Relaxed structures from a DFT study of an adlayer of atomic Cl on Pt(111)

They can include metastable forms and reference structures, such as a clean host or a free molecule. Learned potentials proposed many of the starting structures, and made any amorphous part.

A slab (ClPt76), relaxed in rev-vdW-DF2 with the first 38 atoms held:
77
Lattice="12.1874 0 0 -6.0937 10.5546 0 0 0 22.5" pbc="T T F"
Pt 0 0 6
Pt 4.811 0.555 6
Pt 9.622 1.111 6
Pt 2.245 1.667 6
Pt 7.056 2.222 6
Pt -0.321 2.777 6
Pt 4.49 3.333 6
Pt 9.301 3.889 6
Pt 1.924 4.444 6
Pt 6.735 5 6
Pt -0.641 5.555 6
Pt 4.169 6.111 6
Pt -3.207 6.666 6
Pt 1.604 7.222 6
Pt 6.414 7.777 6
Pt -0.962 8.333 6
Pt 3.849 8.888 6
Pt -3.528 9.444 6
Pt 1.283 9.999 6
Pt 3.207 0.37 8.283
Pt 8.018 0.926 8.283
Pt 0.641 1.481 8.283
Pt 5.452 2.037 8.283
Pt 10.263 2.592 8.283
Pt 2.886 3.148 8.283
Pt 7.697 3.703 8.283
Pt 0.321 4.259 8.283
Pt 5.132 4.814 8.283
Pt -2.245 5.37 8.283
Pt 2.566 5.925 8.283
Pt 7.377 6.481 8.283
Pt 0 7.036 8.283
Pt 4.811 7.592 8.283
Pt -2.566 8.147 8.283
Pt 2.245 8.703 8.283
Pt -5.132 9.258 8.283
Pt -0.321 9.814 8.283
Pt 4.49 10.369 8.283
Pt 1.6 0.185 10.537
Pt 6.416 0.734 10.537
Pt 11.223 1.292 10.537
Pt 3.848 1.85 10.539
Pt 1.29 2.966 10.536
Pt 6.097 3.509 10.536
Pt 3.536 4.631 10.535
Pt 5.778 6.299 10.537
Pt 3.213 7.402 10.534
Pt 0.649 8.511 10.537
Pt 5.458 9.074 10.536
Pt -1.929 9.628 10.534
Pt 2.886 10.181 10.535
Pt 8.67 2.42 10.578
Pt -1.281 4.075 10.552
Pt 8.346 5.183 10.551
Pt 0.951 5.736 10.575
Pt -1.602 6.846 10.551
Pt -4.157 7.946 10.576
Pt 0.007 0.006 12.846
Pt 4.81 0.569 12.839
Pt 9.633 1.06 12.845
Pt 2.257 1.678 12.843
Pt 7.02 2.195 12.844
Pt -0.288 2.75 12.808
Pt 4.493 3.335 12.839
Pt 9.26 3.774 12.841
Pt 1.986 4.433 12.845
Pt 6.703 4.998 12.807
Pt -0.508 5.576 12.837
Pt 4.179 6.122 12.843
Pt -3.276 6.776 12.84
Pt 1.657 7.255 12.846
Pt 6.375 7.809 12.847
Pt -0.942 8.38 12.805
Pt 3.859 8.892 12.839
Pt -3.533 9.506 12.846
Pt 1.293 10.003 12.839
Cl -2.248 5.366 14.603

A slab (ClPt76), relaxed in rev-vdW-DF2 with the first 38 atoms held:
77
Lattice="12.1874 0 0 -6.0937 10.5546 0 0 0 22.5" pbc="T T F"
Pt 0 0 6
Pt 4.811 0.555 6
Pt 9.622 1.111 6
Pt 2.245 1.667 6
Pt 7.056 2.222 6
Pt -0.321 2.777 6
Pt 4.49 3.333 6
Pt 9.301 3.889 6
Pt 1.924 4.444 6
Pt 6.735 5 6
Pt -0.641 5.555 6
Pt 4.169 6.111 6
Pt -3.207 6.666 6
Pt 1.604 7.222 6
Pt 6.414 7.777 6
Pt -0.962 8.333 6
Pt 3.849 8.888 6
Pt -3.528 9.444 6
Pt 1.283 9.999 6
Pt 3.207 0.37 8.283
Pt 8.018 0.926 8.283
Pt 0.641 1.481 8.283
Pt 5.452 2.037 8.283
Pt 10.263 2.592 8.283
Pt 2.886 3.148 8.283
Pt 7.697 3.703 8.283
Pt 0.321 4.259 8.283
Pt 5.132 4.814 8.283
Pt -2.245 5.37 8.283
Pt 2.566 5.925 8.283
Pt 7.377 6.481 8.283
Pt 0 7.036 8.283
Pt 4.811 7.592 8.283
Pt -2.566 8.147 8.283
Pt 2.245 8.703 8.283
Pt -5.132 9.258 8.283
Pt -0.321 9.814 8.283
Pt 4.49 10.369 8.283
Pt 1.603 0.184 10.536
Pt 6.417 0.734 10.542
Pt 11.225 1.295 10.541
Pt 3.851 1.848 10.541
Pt 8.66 2.404 10.537
Pt 1.285 2.961 10.541
Pt 6.098 3.512 10.537
Pt -1.281 4.072 10.539
Pt 3.532 4.626 10.541
Pt 0.969 5.738 10.537
Pt 5.778 6.292 10.54
Pt 3.214 7.404 10.541
Pt 0.648 8.513 10.537
Pt 5.456 9.072 10.537
Pt -1.922 9.626 10.54
Pt 2.89 10.181 10.54
Pt 8.349 5.196 10.569
Pt -1.607 6.848 10.563
Pt -4.16 7.953 10.564
Pt 0.004 0.01 12.836
Pt 4.821 0.564 12.836
Pt 9.629 1.109 12.837
Pt 2.254 1.677 12.837
Pt 7.061 2.22 12.837
Pt -0.31 2.778 12.836
Pt 4.493 3.337 12.835
Pt 9.31 3.863 12.824
Pt 1.938 4.445 12.836
Pt 6.723 4.985 12.823
Pt -0.607 5.548 12.821
Pt 4.173 6.115 12.836
Pt 1.62 7.226 12.836
Pt 6.397 7.793 12.822
Pt -0.932 8.351 12.819
Pt 3.852 8.897 12.836
Pt -3.527 9.477 12.821
Pt 1.296 10.004 12.837
Pt -3.205 6.662 12.91
Cl -3.116 6.801 15.197

A slab (ClPt76), relaxed in rev-vdW-DF2 with the first 38 atoms held:
77
Lattice="12.1874 0 0 -6.0937 10.5546 0 0 0 22.5" pbc="T T F"
Pt 0 0 6
Pt 4.811 0.555 6
Pt 9.622 1.111 6
Pt 2.245 1.667 6
Pt 7.056 2.222 6
Pt -0.321 2.777 6
Pt 4.49 3.333 6
Pt 9.301 3.889 6
Pt 1.924 4.444 6
Pt 6.735 5 6
Pt -0.641 5.555 6
Pt 4.169 6.111 6
Pt -3.207 6.666 6
Pt 1.604 7.222 6
Pt 6.414 7.777 6
Pt -0.962 8.333 6
Pt 3.849 8.888 6
Pt -3.528 9.444 6
Pt 1.283 9.999 6
Pt 3.207 0.37 8.283
Pt 8.018 0.926 8.283
Pt 0.641 1.481 8.283
Pt 5.452 2.037 8.283
Pt 10.263 2.592 8.283
Pt 2.886 3.148 8.283
Pt 7.697 3.703 8.283
Pt 0.321 4.259 8.283
Pt 5.132 4.814 8.283
Pt -2.245 5.37 8.283
Pt 2.566 5.925 8.283
Pt 7.377 6.481 8.283
Pt 0 7.036 8.283
Pt 4.811 7.592 8.283
Pt -2.566 8.147 8.283
Pt 2.245 8.703 8.283
Pt -5.132 9.258 8.283
Pt -0.321 9.814 8.283
Pt 4.49 10.369 8.283
Pt 1.61 0.187 10.536
Pt 6.417 0.73 10.536
Pt 3.856 1.852 10.535
Pt 6.098 3.52 10.537
Pt 3.532 4.623 10.535
Pt 0.968 5.732 10.537
Pt 5.778 6.295 10.536
Pt -1.61 6.849 10.535
Pt 3.205 7.402 10.536
Pt -4.175 7.961 10.538
Pt 0.641 8.509 10.538
Pt 5.448 9.067 10.537
Pt -1.926 9.626 10.539
Pt 11.226 1.296 10.553
Pt 8.666 2.404 10.551
Pt 1.271 2.957 10.575
Pt -1.282 4.067 10.552
Pt 8.35 5.167 10.577
Pt 2.895 10.196 10.578
Pt 4.811 0.553 12.839
Pt 9.578 0.993 12.84
Pt 2.305 1.65 12.845
Pt 7.022 2.218 12.807
Pt -0.186 2.796 12.838
Pt 4.497 3.34 12.843
Pt 9.23 3.997 12.841
Pt 1.976 4.475 12.846
Pt 6.692 5.026 12.848
Pt -0.624 5.601 12.806
Pt 4.176 6.111 12.84
Pt -3.217 6.726 12.847
Pt 1.609 7.224 12.84
Pt 6.416 7.778 12.847
Pt -0.968 8.344 12.839
Pt 3.855 8.834 12.846
Pt -3.522 9.45 12.844
Pt 1.243 9.97 12.845
Pt -6.065 10.522 12.808
Cl 10.257 2.583 14.597

A slab (Cl4Pt76), relaxed in rev-vdW-DF2 with the first 38 atoms held:
80
Lattice="12.1874 0 0 -6.0937 10.5546 0 0 0 22.5" pbc="T T F"
Pt 0 0 6
Pt 4.811 0.555 6
Pt 9.622 1.111 6
Pt 2.245 1.667 6
Pt 7.056 2.222 6
Pt -0.321 2.777 6
Pt 4.49 3.333 6
Pt 9.301 3.889 6
Pt 1.924 4.444 6
Pt 6.735 5 6
Pt -0.641 5.555 6
Pt 4.169 6.111 6
Pt -3.207 6.666 6
Pt 1.604 7.222 6
Pt 6.414 7.777 6
Pt -0.962 8.333 6
Pt 3.849 8.888 6
Pt -3.528 9.444 6
Pt 1.283 9.999 6
Pt 3.207 0.37 8.283
Pt 8.018 0.926 8.283
Pt 0.641 1.481 8.283
Pt 5.452 2.037 8.283
Pt 10.263 2.592 8.283
Pt 2.886 3.148 8.283
Pt 7.697 3.703 8.283
Pt 0.321 4.259 8.283
Pt 5.132 4.814 8.283
Pt -2.245 5.37 8.283
Pt 2.566 5.925 8.283
Pt 7.377 6.481 8.283
Pt 0 7.036 8.283
Pt 4.811 7.592 8.283
Pt -2.566 8.147 8.283
Pt 2.245 8.703 8.283
Pt -5.132 9.258 8.283
Pt -0.321 9.814 8.283
Pt 4.49 10.369 8.283
Pt 1.627 0.19 10.51
Pt 6.426 0.737 10.526
Pt 11.229 1.307 10.528
Pt 3.85 1.858 10.523
Pt 8.66 2.399 10.524
Pt 6.1 3.522 10.522
Pt -1.28 4.082 10.539
Pt 3.518 4.629 10.521
Pt 8.343 5.2 10.518
Pt -1.603 6.872 10.533
Pt 3.217 7.412 10.541
Pt 5.478 9.062 10.529
Pt -1.914 9.639 10.517
Pt 1.267 2.988 10.626
Pt 0.946 5.75 10.579
Pt 5.769 6.299 10.555
Pt -4.172 7.933 10.646
Pt 0.683 8.513 10.57
Pt 2.928 10.189 10.626
Pt 0.093 0.028 12.745
Pt 9.239 3.905 12.734
Pt 7.039 2.251 12.836
Pt 4.527 3.324 12.816
Pt 6.764 4.991 12.821
Pt -0.578 5.597 12.814
Pt 4.279 6.088 12.768
Pt -0.952 8.449 12.807
Pt 4.842 0.607 12.853
Pt 9.597 1.104 12.88
Pt 2.33 1.64 12.857
Pt -0.253 2.759 12.87
Pt 1.945 4.361 12.857
Pt -3.191 6.756 12.9
Pt 1.572 7.366 12.855
Pt 6.506 7.835 12.923
Pt 3.865 8.96 12.858
Pt -3.457 9.518 12.859
Pt 1.249 10.088 12.868
Cl 2.506 5.935 14.64
Cl 10.619 2.142 14.819
Cl -1.971 5.904 14.81
Cl 5.15 8.361 14.857

A slab (Cl4Pt76), relaxed in rev-vdW-DF2 with the first 38 atoms held:
80
Lattice="12.1874 0 0 -6.0937 10.5546 0 0 0 22.5" pbc="T T F"
Pt 0 0 6
Pt 4.811 0.555 6
Pt 9.622 1.111 6
Pt 2.245 1.667 6
Pt 7.056 2.222 6
Pt -0.321 2.777 6
Pt 4.49 3.333 6
Pt 9.301 3.889 6
Pt 1.924 4.444 6
Pt 6.735 5 6
Pt -0.641 5.555 6
Pt 4.169 6.111 6
Pt -3.207 6.666 6
Pt 1.604 7.222 6
Pt 6.414 7.777 6
Pt -0.962 8.333 6
Pt 3.849 8.888 6
Pt -3.528 9.444 6
Pt 1.283 9.999 6
Pt 3.207 0.37 8.283
Pt 8.018 0.926 8.283
Pt 0.641 1.481 8.283
Pt 5.452 2.037 8.283
Pt 10.263 2.592 8.283
Pt 2.886 3.148 8.283
Pt 7.697 3.703 8.283
Pt 0.321 4.259 8.283
Pt 5.132 4.814 8.283
Pt -2.245 5.37 8.283
Pt 2.566 5.925 8.283
Pt 7.377 6.481 8.283
Pt 0 7.036 8.283
Pt 4.811 7.592 8.283
Pt -2.566 8.147 8.283
Pt 2.245 8.703 8.283
Pt -5.132 9.258 8.283
Pt -0.321 9.814 8.283
Pt 4.49 10.369 8.283
Pt 1.6 0.184 10.526
Pt 6.412 0.733 10.524
Pt 1.282 2.955 10.521
Pt 3.54 4.627 10.522
Pt 5.769 6.293 10.521
Pt -1.606 6.84 10.525
Pt -1.929 9.626 10.511
Pt 2.88 10.175 10.523
Pt 11.205 1.282 10.563
Pt 3.83 1.871 10.608
Pt 8.671 2.426 10.562
Pt 6.1 3.486 10.562
Pt -1.266 4.058 10.561
Pt 8.323 5.179 10.552
Pt 0.935 5.749 10.553
Pt 3.219 7.377 10.553
Pt -4.154 7.934 10.557
Pt 0.657 8.534 10.562
Pt 5.47 9.09 10.554
Pt 4.808 0.486 12.822
Pt 9.692 1.065 12.806
Pt 2.296 1.639 12.843
Pt 6.979 2.243 12.811
Pt -0.333 2.848 12.806
Pt 9.271 3.812 12.823
Pt 1.945 4.453 12.778
Pt 6.788 5.036 12.798
Pt -0.549 5.607 12.843
Pt 4.117 6.178 12.838
Pt -3.24 6.759 12.846
Pt 6.396 7.762 12.821
Pt -0.983 8.33 12.813
Pt 3.83 8.871 12.818
Pt -3.523 9.448 12.812
Pt 1.236 9.899 12.842
Pt 4.439 3.268 12.865
Pt 1.612 7.221 12.862
Pt 6.084 10.435 12.854
Cl 7.994 0.902 14.677
Cl 0.629 1.466 14.688
Cl 5.095 4.782 14.696
Cl -2.262 5.339 14.675

A slab (Cl4Pt76), relaxed in rev-vdW-DF2 with the first 38 atoms held:
80
Lattice="12.1874 0 0 -6.0937 10.5546 0 0 0 22.5" pbc="T T F"
Pt 0 0 6
Pt 4.811 0.555 6
Pt 9.622 1.111 6
Pt 2.245 1.667 6
Pt 7.056 2.222 6
Pt -0.321 2.777 6
Pt 4.49 3.333 6
Pt 9.301 3.889 6
Pt 1.924 4.444 6
Pt 6.735 5 6
Pt -0.641 5.555 6
Pt 4.169 6.111 6
Pt -3.207 6.666 6
Pt 1.604 7.222 6
Pt 6.414 7.777 6
Pt -0.962 8.333 6
Pt 3.849 8.888 6
Pt -3.528 9.444 6
Pt 1.283 9.999 6
Pt 3.207 0.37 8.283
Pt 8.018 0.926 8.283
Pt 0.641 1.481 8.283
Pt 5.452 2.037 8.283
Pt 10.263 2.592 8.283
Pt 2.886 3.148 8.283
Pt 7.697 3.703 8.283
Pt 0.321 4.259 8.283
Pt 5.132 4.814 8.283
Pt -2.245 5.37 8.283
Pt 2.566 5.925 8.283
Pt 7.377 6.481 8.283
Pt 0 7.036 8.283
Pt 4.811 7.592 8.283
Pt -2.566 8.147 8.283
Pt 2.245 8.703 8.283
Pt -5.132 9.258 8.283
Pt -0.321 9.814 8.283
Pt 4.49 10.369 8.283
Pt 11.237 1.29 10.544
Pt 3.851 1.839 10.527
Pt 8.655 2.402 10.522
Pt 6.094 3.508 10.526
Pt -1.28 4.071 10.518
Pt 3.515 4.62 10.524
Pt 8.333 5.18 10.525
Pt 5.774 6.291 10.523
Pt -1.609 6.846 10.544
Pt 3.203 7.406 10.529
Pt 2.888 10.181 10.529
Pt 1.594 0.176 10.564
Pt 6.411 0.72 10.614
Pt 1.294 2.943 10.564
Pt 0.965 5.754 10.563
Pt -4.161 7.978 10.561
Pt 0.631 8.516 10.566
Pt 5.444 9.072 10.584
Pt -1.919 9.621 10.567
Pt 4.892 0.615 12.84
Pt 9.617 1.171 12.797
Pt 2.19 1.766 12.823
Pt -0.358 2.82 12.832
Pt 4.507 3.368 12.808
Pt 9.297 3.894 12.841
Pt 6.73 4.984 12.842
Pt -0.677 5.508 12.835
Pt 4.181 6.073 12.806
Pt -3.24 6.591 12.832
Pt 1.579 7.118 12.824
Pt 6.422 7.687 12.841
Pt 3.953 8.871 12.802
Pt -3.58 9.334 12.829
Pt 1.283 10.087 12.845
Pt -0.01 0.026 12.894
Pt 7.087 2.297 12.859
Pt 1.92 4.446 12.854
Pt -0.982 8.279 12.86
Cl 3.22 0.408 14.6
Cl 2.301 8.715 14.618
Cl 11.952 0.111 15.182
Cl -1.088 8.004 15.153

A slab (Cl4Pt76), relaxed in rev-vdW-DF2 with the first 38 atoms held:
80
Lattice="12.1874 0 0 -6.0937 10.5546 0 0 0 22.5" pbc="T T F"
Pt 0 0 6
Pt 4.811 0.555 6
Pt 9.622 1.111 6
Pt 2.245 1.667 6
Pt 7.056 2.222 6
Pt -0.321 2.777 6
Pt 4.49 3.333 6
Pt 9.301 3.889 6
Pt 1.924 4.444 6
Pt 6.735 5 6
Pt -0.641 5.555 6
Pt 4.169 6.111 6
Pt -3.207 6.666 6
Pt 1.604 7.222 6
Pt 6.414 7.777 6
Pt -0.962 8.333 6
Pt 3.849 8.888 6
Pt -3.528 9.444 6
Pt 1.283 9.999 6
Pt 3.207 0.37 8.283
Pt 8.018 0.926 8.283
Pt 0.641 1.481 8.283
Pt 5.452 2.037 8.283
Pt 10.263 2.592 8.283
Pt 2.886 3.148 8.283
Pt 7.697 3.703 8.283
Pt 0.321 4.259 8.283
Pt 5.132 4.814 8.283
Pt -2.245 5.37 8.283
Pt 2.566 5.925 8.283
Pt 7.377 6.481 8.283
Pt 0 7.036 8.283
Pt 4.811 7.592 8.283
Pt -2.566 8.147 8.283
Pt 2.245 8.703 8.283
Pt -5.132 9.258 8.283
Pt -0.321 9.814 8.283
Pt 4.49 10.369 8.283
Pt 6.401 0.737 10.525
Pt 3.847 1.834 10.522
Pt -1.285 4.07 10.525
Pt 3.532 4.619 10.52
Pt 8.326 5.199 10.525
Pt 0.966 5.734 10.545
Pt -4.164 7.966 10.526
Pt -1.914 9.618 10.525
Pt 2.885 10.183 10.526
Pt 1.577 0.181 10.561
Pt 11.231 1.318 10.58
Pt 8.655 2.375 10.556
Pt 1.288 2.964 10.566
Pt 6.111 3.536 10.562
Pt 5.753 6.291 10.566
Pt -1.604 6.829 10.614
Pt 3.21 7.424 10.568
Pt 0.649 8.484 10.569
Pt 5.462 9.069 10.564
Pt 9.508 1.178 12.847
Pt 4.478 3.261 12.825
Pt 9.236 3.9 12.764
Pt 1.931 4.335 12.78
Pt 4.251 6.078 12.803
Pt -3.147 6.712 12.839
Pt 6.396 7.862 12.807
Pt 3.778 8.836 12.808
Pt -3.479 9.469 12.828
Pt 1.224 10.037 12.825
Pt 0.105 0.041 12.86
Pt 4.807 0.551 12.87
Pt 2.303 1.629 12.853
Pt 6.987 2.183 12.866
Pt -0.379 2.741 12.865
Pt 6.703 4.874 12.859
Pt -0.686 5.582 12.866
Pt 1.496 7.301 12.858
Pt -0.985 8.408 12.878
Cl 2.585 5.94 14.634
Cl 7.361 6.462 14.667
Cl 4.441 10.346 14.66
Cl -0.529 4.148 14.852

A slab (Cl6Pt76), relaxed in rev-vdW-DF2 with the first 38 atoms held:
82
Lattice="12.1874 0 0 -6.0937 10.5546 0 0 0 22.5" pbc="T T F"
Pt 0 0 6
Pt 4.811 0.555 6
Pt 9.622 1.111 6
Pt 2.245 1.667 6
Pt 7.056 2.222 6
Pt -0.321 2.777 6
Pt 4.49 3.333 6
Pt 9.301 3.889 6
Pt 1.924 4.444 6
Pt 6.735 5 6
Pt -0.641 5.555 6
Pt 4.169 6.111 6
Pt -3.207 6.666 6
Pt 1.604 7.222 6
Pt 6.414 7.777 6
Pt -0.962 8.333 6
Pt 3.849 8.888 6
Pt -3.528 9.444 6
Pt 1.283 9.999 6
Pt 3.207 0.37 8.283
Pt 8.018 0.926 8.283
Pt 0.641 1.481 8.283
Pt 5.452 2.037 8.283
Pt 10.263 2.592 8.283
Pt 2.886 3.148 8.283
Pt 7.697 3.703 8.283
Pt 0.321 4.259 8.283
Pt 5.132 4.814 8.283
Pt -2.245 5.37 8.283
Pt 2.566 5.925 8.283
Pt 7.377 6.481 8.283
Pt 0 7.036 8.283
Pt 4.811 7.592 8.283
Pt -2.566 8.147 8.283
Pt 2.245 8.703 8.283
Pt -5.132 9.258 8.283
Pt -0.321 9.814 8.283
Pt 4.49 10.369 8.283
Pt 1.622 0.181 10.506
Pt 11.227 1.296 10.518
Pt 3.846 1.846 10.508
Pt 8.661 2.395 10.522
Pt 6.1 3.517 10.523
Pt -1.272 4.078 10.517
Pt 3.506 4.63 10.509
Pt 8.338 5.201 10.517
Pt -1.606 6.871 10.522
Pt 3.216 7.412 10.527
Pt 5.472 9.049 10.521
Pt -1.91 9.64 10.511
Pt 6.452 0.755 10.611
Pt 1.264 2.982 10.619
Pt 0.939 5.753 10.568
Pt 5.782 6.27 10.616
Pt -4.178 7.933 10.642
Pt 0.68 8.536 10.578
Pt 2.912 10.184 10.657
Pt 0.084 0.013 12.746
Pt 9.302 3.911 12.679
Pt 4.781 0.58 12.848
Pt 4.458 3.312 12.763
Pt -0.593 5.591 12.816
Pt 4.217 6.096 12.777
Pt 1.565 7.327 12.822
Pt -0.967 8.419 12.794
Pt 9.623 1.081 12.858
Pt 2.292 1.629 12.857
Pt 7.001 2.202 12.857
Pt -0.259 2.743 12.869
Pt 1.908 4.354 12.855
Pt 6.723 5.049 12.863
Pt -3.188 6.763 12.889
Pt 6.51 7.851 12.933
Pt 3.879 8.93 12.852
Pt -3.47 9.511 12.862
Pt 1.252 10.045 12.993
Cl 2.521 5.906 14.649
Cl 10.6 2.131 14.807
Cl 7.076 3.661 14.811
Cl -1.954 5.965 14.818
Cl 5.149 8.359 14.868
Cl 1.231 9.953 15.28

A slab (Cl6Pt76), relaxed in rev-vdW-DF2 with the first 38 atoms held:
82
Lattice="12.1874 0 0 -6.0937 10.5546 0 0 0 22.5" pbc="T T F"
Pt 0 0 6
Pt 4.811 0.555 6
Pt 9.622 1.111 6
Pt 2.245 1.667 6
Pt 7.056 2.222 6
Pt -0.321 2.777 6
Pt 4.49 3.333 6
Pt 9.301 3.889 6
Pt 1.924 4.444 6
Pt 6.735 5 6
Pt -0.641 5.555 6
Pt 4.169 6.111 6
Pt -3.207 6.666 6
Pt 1.604 7.222 6
Pt 6.414 7.777 6
Pt -0.962 8.333 6
Pt 3.849 8.888 6
Pt -3.528 9.444 6
Pt 1.283 9.999 6
Pt 3.207 0.37 8.283
Pt 8.018 0.926 8.283
Pt 0.641 1.481 8.283
Pt 5.452 2.037 8.283
Pt 10.263 2.592 8.283
Pt 2.886 3.148 8.283
Pt 7.697 3.703 8.283
Pt 0.321 4.259 8.283
Pt 5.132 4.814 8.283
Pt -2.245 5.37 8.283
Pt 2.566 5.925 8.283
Pt 7.377 6.481 8.283
Pt 0 7.036 8.283
Pt 4.811 7.592 8.283
Pt -2.566 8.147 8.283
Pt 2.245 8.703 8.283
Pt -5.132 9.258 8.283
Pt -0.321 9.814 8.283
Pt 4.49 10.369 8.283
Pt 1.615 0.188 10.503
Pt 11.223 1.293 10.515
Pt 3.852 1.832 10.539
Pt 8.662 2.385 10.518
Pt 6.095 3.521 10.519
Pt -1.279 4.076 10.512
Pt 3.501 4.628 10.503
Pt 8.334 5.199 10.514
Pt -1.604 6.886 10.55
Pt 3.218 7.414 10.524
Pt 5.47 9.052 10.52
Pt -1.913 9.639 10.509
Pt 6.439 0.76 10.572
Pt 1.264 2.983 10.615
Pt 0.93 5.742 10.568
Pt 5.777 6.271 10.615
Pt -4.184 7.927 10.639
Pt 0.675 8.521 10.556
Pt 2.902 10.18 10.68
Pt 9.289 3.888 12.674
Pt 0.07 0.015 12.751
Pt 4.747 0.64 12.841
Pt 7.016 2.208 12.833
Pt 4.448 3.349 12.768
Pt -0.601 5.55 12.827
Pt 4.209 6.097 12.78
Pt 1.582 7.297 12.805
Pt -0.996 8.335 12.782
Pt -3.503 9.509 12.828
Pt 9.651 1.092 12.897
Pt 2.254 1.644 12.87
Pt -0.272 2.746 12.874
Pt 1.903 4.356 12.86
Pt 6.711 5.042 12.867
Pt -3.229 6.734 12.9
Pt 6.489 7.846 12.936
Pt 3.897 8.915 12.885
Pt 1.351 10.037 12.896
Cl 2.498 5.893 14.678
Cl -0.267 9.791 14.722
Cl 7.042 3.64 14.823
Cl -2.014 5.864 14.813
Cl 10.641 2.087 14.856
Cl 5.152 8.346 14.903

A slab (Cl6Pt76), relaxed in rev-vdW-DF2 with the first 38 atoms held:
82
Lattice="12.1874 0 0 -6.0937 10.5546 0 0 0 22.5" pbc="T T F"
Pt 0 0 6
Pt 4.811 0.555 6
Pt 9.622 1.111 6
Pt 2.245 1.667 6
Pt 7.056 2.222 6
Pt -0.321 2.777 6
Pt 4.49 3.333 6
Pt 9.301 3.889 6
Pt 1.924 4.444 6
Pt 6.735 5 6
Pt -0.641 5.555 6
Pt 4.169 6.111 6
Pt -3.207 6.666 6
Pt 1.604 7.222 6
Pt 6.414 7.777 6
Pt -0.962 8.333 6
Pt 3.849 8.888 6
Pt -3.528 9.444 6
Pt 1.283 9.999 6
Pt 3.207 0.37 8.283
Pt 8.018 0.926 8.283
Pt 0.641 1.481 8.283
Pt 5.452 2.037 8.283
Pt 10.263 2.592 8.283
Pt 2.886 3.148 8.283
Pt 7.697 3.703 8.283
Pt 0.321 4.259 8.283
Pt 5.132 4.814 8.283
Pt -2.245 5.37 8.283
Pt 2.566 5.925 8.283
Pt 7.377 6.481 8.283
Pt 0 7.036 8.283
Pt 4.811 7.592 8.283
Pt -2.566 8.147 8.283
Pt 2.245 8.703 8.283
Pt -5.132 9.258 8.283
Pt -0.321 9.814 8.283
Pt 4.49 10.369 8.283
Pt 11.243 1.294 10.533
Pt 3.861 1.851 10.544
Pt 8.661 2.401 10.512
Pt 6.088 3.494 10.537
Pt -1.267 4.07 10.515
Pt 8.347 5.175 10.511
Pt 5.779 6.293 10.529
Pt -1.606 6.842 10.533
Pt 3.21 7.4 10.532
Pt 2.885 10.183 10.512
Pt 1.601 0.175 10.558
Pt 6.409 0.707 10.603
Pt 1.311 2.946 10.559
Pt 3.546 4.636 10.594
Pt 0.978 5.752 10.562
Pt -4.193 7.968 10.623
Pt 0.63 8.508 10.561
Pt 5.453 9.075 10.574
Pt -1.931 9.604 10.552
Pt 3.934 8.919 12.748
Pt 4.886 0.565 12.822
Pt 9.639 1.15 12.795
Pt 2.197 1.743 12.818
Pt 7.131 2.245 12.84
Pt -0.339 2.809 12.83
Pt 9.334 3.857 12.844
Pt 6.81 4.93 12.778
Pt -0.658 5.492 12.841
Pt 4.165 6.02 12.838
Pt -3.174 6.554 12.837
Pt 1.578 7.117 12.826
Pt -3.558 9.329 12.844
Pt 1.277 10.069 12.835
Pt 0.004 0.029 12.877
Pt 4.532 3.312 12.897
Pt 1.885 4.429 12.86
Pt 6.488 7.677 12.902
Pt -0.97 8.26 12.859
Cl 3.199 0.324 14.593
Cl 2.261 8.721 14.61
Cl 5.293 6.911 14.822
Cl 11.927 0.175 15.16
Cl 4.663 3.345 15.194
Cl -1.104 7.975 15.151

A slab (Cl6Pt76), relaxed in rev-vdW-DF2 with the first 38 atoms held:
82
Lattice="12.1874 0 0 -6.0937 10.5546 0 0 0 22.5" pbc="T T F"
Pt 0 0 6
Pt 4.811 0.555 6
Pt 9.622 1.111 6
Pt 2.245 1.667 6
Pt 7.056 2.222 6
Pt -0.321 2.777 6
Pt 4.49 3.333 6
Pt 9.301 3.889 6
Pt 1.924 4.444 6
Pt 6.735 5 6
Pt -0.641 5.555 6
Pt 4.169 6.111 6
Pt -3.207 6.666 6
Pt 1.604 7.222 6
Pt 6.414 7.777 6
Pt -0.962 8.333 6
Pt 3.849 8.888 6
Pt -3.528 9.444 6
Pt 1.283 9.999 6
Pt 3.207 0.37 8.283
Pt 8.018 0.926 8.283
Pt 0.641 1.481 8.283
Pt 5.452 2.037 8.283
Pt 10.263 2.592 8.283
Pt 2.886 3.148 8.283
Pt 7.697 3.703 8.283
Pt 0.321 4.259 8.283
Pt 5.132 4.814 8.283
Pt -2.245 5.37 8.283
Pt 2.566 5.925 8.283
Pt 7.377 6.481 8.283
Pt 0 7.036 8.283
Pt 4.811 7.592 8.283
Pt -2.566 8.147 8.283
Pt 2.245 8.703 8.283
Pt -5.132 9.258 8.283
Pt -0.321 9.814 8.283
Pt 4.49 10.369 8.283
Pt 11.243 1.306 10.546
Pt 3.864 1.837 10.511
Pt 1.3 2.982 10.505
Pt 6.111 3.487 10.517
Pt -1.295 4.068 10.542
Pt 8.347 5.174 10.51
Pt 5.795 6.269 10.546
Pt -1.595 6.819 10.537
Pt 3.219 7.388 10.518
Pt 0.644 8.518 10.516
Pt 5.463 9.064 10.514
Pt -1.943 9.627 10.52
Pt 2.873 10.181 10.514
Pt 1.576 0.169 10.58
Pt 8.668 2.36 10.576
Pt 3.531 4.649 10.62
Pt 0.978 5.76 10.567
Pt -4.181 7.983 10.627
Pt 6.408 0.724 10.697
Pt 3.856 8.858 12.677
Pt 9.6 1.122 12.834
Pt 2.272 1.693 12.754
Pt -0.299 2.709 12.775
Pt 4.525 3.268 12.812
Pt 9.381 3.897 12.806
Pt 6.733 4.997 12.768
Pt -3.189 6.626 12.833
Pt 1.585 7.159 12.831
Pt -0.983 8.313 12.754
Pt 4.811 0.522 12.918
Pt 7.024 2.147 12.907
Pt 2.018 4.421 12.865
Pt -0.678 5.61 12.852
Pt 4.186 6.036 12.896
Pt 6.479 7.747 12.888
Pt -3.512 9.349 12.916
Pt 1.253 9.972 12.902
Pt -6.001 10.531 12.858
Cl 7.695 3.631 14.723
Cl 0.37 4.197 14.704
Cl 10.801 0.26 14.788
Cl 5.158 7.091 14.841
Cl 1.616 8.569 14.838
Cl -2.558 10.421 14.883
